Relaxed structures from a DFT study of Co on Ti's site in Ti (P63/mmc)

They can include metastable forms and reference structures, such as a clean host or a free molecule. Learned potentials proposed many of the starting structures, and made any amorphous part.

A periodic cell (CoTi95, net moment 2 μB), relaxed in r2SCAN:
96
Lattice="11.7425 0 0 -5.8712 10.1693 0 0 0 13.9111" pbc="T T T"
Ti 2.902 1.743 1.149
Ti 8.84 1.743 1.149
Ti -1.493 4.184 1.149
Ti 1.493 4.184 1.149
Ti -4.462 9.327 1.149
Ti 4.462 9.327 1.149
Ti 5.871 1.695 1.156
Ti 4.402 4.236 1.162
Ti 7.341 4.236 1.162
Ti 0 6.75 1.156
Ti -2.936 6.779 1.156
Ti 2.936 6.779 1.156
Ti 5.871 6.782 1.162
Ti -1.494 9.337 1.156
Ti 1.494 9.337 1.156
Co 0 1.695 1.403
Ti 1.431 0.869 3.449
Ti 10.312 0.869 3.449
Ti 0 3.347 3.449
Ti 4.395 0.849 3.462
Ti 7.348 0.849 3.462
Ti 2.958 3.403 3.492
Ti 5.871 3.396 3.483
Ti 8.784 3.403 3.492
Ti -1.465 5.924 3.462
Ti 1.465 5.924 3.462
Ti 4.409 5.929 3.483
Ti 7.333 5.929 3.483
Ti 5.871 8.448 3.492
Ti -2.942 8.481 3.462
Ti 0 8.474 3.453
Ti 2.942 8.481 3.462
Ti 0 1.695 5.77
Ti 2.93 1.688 5.787
Ti 5.871 1.694 5.785
Ti 8.812 1.688 5.787
Ti -1.459 4.236 5.787
Ti 1.459 4.236 5.787
Ti 4.404 4.238 5.805
Ti 7.338 4.238 5.805
Ti -2.935 6.78 5.785
Ti 0 6.784 5.787
Ti 2.935 6.78 5.785
Ti 5.871 6.779 5.805
Ti -4.4 9.33 5.787
Ti -1.464 9.32 5.787
Ti 1.464 9.32 5.787
Ti 4.4 9.33 5.787
Ti 1.467 0.848 8.13
Ti 4.403 0.85 8.115
Ti 7.339 0.85 8.115
Ti 10.276 0.848 8.13
Ti 0 3.389 8.13
Ti 2.927 3.385 8.116
Ti 5.871 3.385 8.115
Ti 8.816 3.385 8.116
Ti -1.47 5.931 8.115
Ti 1.47 5.931 8.115
Ti 4.4 5.934 8.115
Ti 7.343 5.934 8.115
Ti -2.938 8.473 8.115
Ti 0 8.474 8.106
Ti 2.938 8.473 8.115
Ti 5.871 8.485 8.116
Ti 2.924 1.679 10.446
Ti 5.871 1.702 10.443
Ti 8.819 1.679 10.446
Ti -1.449 4.235 10.446
Ti 1.448 4.235 10.446
Ti 4.407 4.239 10.425
Ti 7.336 4.239 10.425
Ti -2.941 6.776 10.443
Ti 0 6.793 10.433
Ti 2.941 6.776 10.443
Ti 5.871 6.776 10.425
Ti -4.396 9.34 10.446
Ti -1.456 9.315 10.433
Ti 1.456 9.315 10.433
Ti 4.396 9.34 10.446
Ti 0 1.695 10.496
Ti 2.962 3.405 12.721
Ti 8.78 3.405 12.721
Ti 5.871 8.444 12.721
Ti 4.394 0.843 12.755
Ti 7.349 0.843 12.755
Ti 1.421 0.875 12.833
Ti 10.322 0.875 12.833
Ti 0 3.336 12.833
Ti 5.871 3.395 12.756
Ti -1.459 5.926 12.755
Ti 1.459 5.926 12.755
Ti 4.408 5.929 12.756
Ti 7.334 5.929 12.756
Ti -2.936 8.485 12.755
Ti 0 8.474 12.775
Ti 2.936 8.485 12.755

A periodic cell (CoTi95, net moment 0.8 μB), relaxed in RPBE:
96
Lattice="11.866 0 0 -5.933 10.2763 0 0 0 14.0853" pbc="T T T"
Ti 5.933 1.717 1.168
Ti 2.938 1.764 1.169
Ti 8.928 1.764 1.169
Ti -1.513 4.231 1.169
Ti 1.513 4.231 1.169
Ti 4.45 4.282 1.176
Ti 7.416 4.282 1.176
Ti -2.97 6.849 1.168
Ti 0 6.824 1.169
Ti 2.97 6.849 1.168
Ti 5.933 6.851 1.176
Ti -4.509 9.419 1.169
Ti -1.507 9.434 1.169
Ti 1.507 9.434 1.169
Ti 4.509 9.419 1.169
Co 0 1.713 1.506
Ti 1.437 0.883 3.484
Ti 4.444 0.855 3.503
Ti 7.422 0.855 3.503
Ti 10.429 0.883 3.484
Ti 0 3.372 3.484
Ti 2.997 3.443 3.536
Ti 5.933 3.433 3.523
Ti 8.869 3.443 3.536
Ti -1.479 5.99 3.503
Ti 1.479 5.99 3.503
Ti 4.456 5.991 3.523
Ti 7.41 5.991 3.523
Ti 5.933 8.529 3.536
Ti -2.968 8.569 3.503
Ti 0 8.564 3.497
Ti 2.968 8.569 3.503
Ti 0 1.713 5.835
Ti 2.96 1.706 5.859
Ti 5.933 1.712 5.854
Ti 8.906 1.706 5.859
Ti -1.474 4.28 5.859
Ti 1.474 4.28 5.859
Ti 4.45 4.282 5.878
Ti 7.416 4.282 5.878
Ti -2.966 6.851 5.854
Ti 0 6.856 5.859
Ti 2.966 6.851 5.854
Ti 5.933 6.85 5.878
Ti -4.447 9.429 5.859
Ti -1.479 9.417 5.859
Ti 1.479 9.417 5.859
Ti 4.447 9.429 5.859
Ti 1.482 0.857 8.23
Ti 4.449 0.859 8.214
Ti 7.417 0.859 8.214
Ti 10.384 0.857 8.23
Ti 0 3.424 8.23
Ti 2.957 3.42 8.218
Ti 5.933 3.42 8.217
Ti 8.909 3.42 8.218
Ti -1.485 5.992 8.214
Ti 1.485 5.992 8.214
Ti 4.445 5.997 8.217
Ti 7.421 5.997 8.217
Ti -2.97 8.563 8.214
Ti 0 8.564 8.208
Ti 2.97 8.563 8.214
Ti 5.933 8.575 8.218
Ti 0 1.713 10.631
Ti 2.953 1.698 10.577
Ti 5.933 1.718 10.573
Ti 8.913 1.698 10.577
Ti -1.464 4.277 10.577
Ti 1.464 4.277 10.577
Ti 4.452 4.283 10.557
Ti 7.414 4.283 10.557
Ti -2.971 6.848 10.573
Ti 2.971 6.848 10.573
Ti 5.933 6.848 10.557
Ti 0 6.862 10.563
Ti -4.444 9.439 10.577
Ti -1.473 9.414 10.563
Ti 1.473 9.414 10.563
Ti 4.444 9.439 10.577
Ti 4.441 0.853 12.916
Ti 7.425 0.853 12.916
Ti 2.991 3.44 12.89
Ti 5.933 3.431 12.916
Ti 8.875 3.44 12.89
Ti -1.476 5.988 12.916
Ti 1.476 5.988 12.916
Ti 4.455 5.992 12.916
Ti 7.411 5.992 12.916
Ti 5.933 8.535 12.89
Ti -2.968 8.573 12.916
Ti 0 8.564 12.93
Ti 2.968 8.573 12.916
Ti 1.442 0.88 12.978
Ti 10.424 0.88 12.978
Ti 0 3.378 12.978
